Relaxed point defects in Sr2Mn2OSe2F2 (I4/mmm)

Each is one defect in a periodic cell, named by the atoms that it adds and removes. Nearby atoms may have rearranged, and its site needn't be the most stable one. Unless it was free, the lattice is the bulk crystal's, which may come from another functional.

One Mn vacancy (F18Mn17O9Se18Sr18, net moment 6.2 μB), relaxed in r2SCAN:
80
Lattice="0 -12.383 0 -12.383 0 0 18.5745 18.5745 -9.4918" pbc="T T T"
O 6.192 10.551 -9.49
Se 4.131 4.086 -7.622
Se 8.253 4.086 -7.622
Se 12.383 4.12 -7.616
Se 4.062 8.256 -7.588
Se 8.322 8.256 -7.588
Se 12.383 8.256 -7.617
Se 4.13 12.43 -7.62
Se 8.254 12.43 -7.62
Se 12.383 12.392 -7.616
Sr 6.192 6.204 -6.204
Sr 6.192 10.308 -6.208
Sr 2.061 2.065 -6.103
Sr 6.192 2.066 -6.121
Sr 10.323 2.065 -6.103
Sr 2.061 6.193 -6.144
Sr 10.323 6.193 -6.144
Sr 2.06 10.32 -6.143
Sr 10.323 10.32 -6.143
F 4.134 -2.055 -4.768
F 8.249 -2.055 -4.768
F 6.192 -0.014 -4.76
F 6.192 4.144 -4.759
F 4.133 6.185 -4.767
F 8.25 6.185 -4.767
F -2.053 8.256 -4.754
F 2.053 8.256 -4.754
F 6.192 8.257 -4.786
F 0 -2.048 -4.74
F -2.057 -0.007 -4.731
F 2.058 -0.007 -4.731
F 0 2.064 -4.713
F 4.138 2.065 -4.745
F 8.245 2.065 -4.745
F -2.058 4.137 -4.732
F 2.059 4.137 -4.732
F 0 6.178 -4.741
Sr -4.131 -4.127 -3.397
Sr 0 -4.127 -3.379
Sr 4.131 -4.127 -3.397
Sr -4.131 0.002 -3.356
Sr 4.131 0.002 -3.356
Sr -4.131 4.128 -3.356
Sr 4.131 4.128 -3.356
Sr 0 0.013 -3.291
Sr 0 4.117 -3.295
Se -6.191 -6.182 -1.883
Se -2.061 -6.147 -1.878
Se 2.061 -6.147 -1.878
Se -6.191 -2.071 -1.884
Se -2.062 -2.109 -1.879
Se 2.062 -2.109 -1.879
Se -6.191 2.065 -1.882
Se -2.13 2.066 -1.911
Se 2.13 2.066 -1.911
Mn -10.434 -12.191 -0.002
Mn -1.949 -12.191 -0.002
Mn -8.262 -10.318 -0.004
Mn -4.121 -10.318 -0.004
Mn -10.434 -8.445 -0.005
Mn -1.949 -8.445 -0.005
O -8.273 -8.26 -0.002
Mn -6.191 -8.252 -0.004
O -4.11 -8.26 -0.002
Mn -8.302 -6.225 -0.003
Mn -4.081 -6.225 -0.003
Mn 0 -6.137 -0.001
Mn -10.279 -4.127 -0.004
O -8.237 -4.127 -0.004
Mn -6.191 -4.127 -0.004
O -4.146 -4.127 -0.004
Mn -2.104 -4.127 -0.004
O 0 -4.127 -0.004
Mn 0 -2.116 -0.006
Mn -8.302 -2.028 -0.005
Mn -4.081 -2.028 -0.005
O 0 -0.23 -0.009
O -8.273 0.007 -0.006
Mn -6.191 -0.001 -0.004
O -4.11 0.007 -0.006
